Relaxed surfaces of CeZnZr3N6 (Cmc21)

Miller indices refer to the conventional cell with roughly a = 3.2 Å, b = 10.7 Å, c = 16.1 Å. A slab's termination, or an adsorbate's site, needn't be the most stable one. Unless it was free, the lattice is the bulk crystal's, which may come from another functional.

A (001) slab (2 Ce, 12 N, 2 Zn and 6 Zr atoms), relaxed in r2SCAN with the first 8 atoms held:
22
Lattice="3.2778 0 0 1.6389 5.476 0 0 0 29.8767" pbc="T T F"
Zr 1.639 4.63 12.323
N 1.639 0.617 12.754
Ce 3.278 2.046 14.088
N 1.639 3.607 14.269
N 1.639 0.644 15.608
Zr 1.639 4.734 16.16
N 3.278 3.334 16.97
Zr 1.639 1.739 17.45
N 3.278 5.003 7.945
Zr 3.278 0.645 8.524
N 1.639 2.193 9.232
Zr 3.278 3.708 9.542
N 1.639 5.004 10.221
Zn 1.639 1.829 11.224
N 3.278 3.187 11.867
N 3.278 0.482 18.042
Zn 3.278 3.785 18.971
N 1.639 2.325 19.647
Zr 3.278 0.885 20.16
N 3.278 4.882 20.639
Ce 1.639 3.37 21.74
N 3.278 2.027 21.996
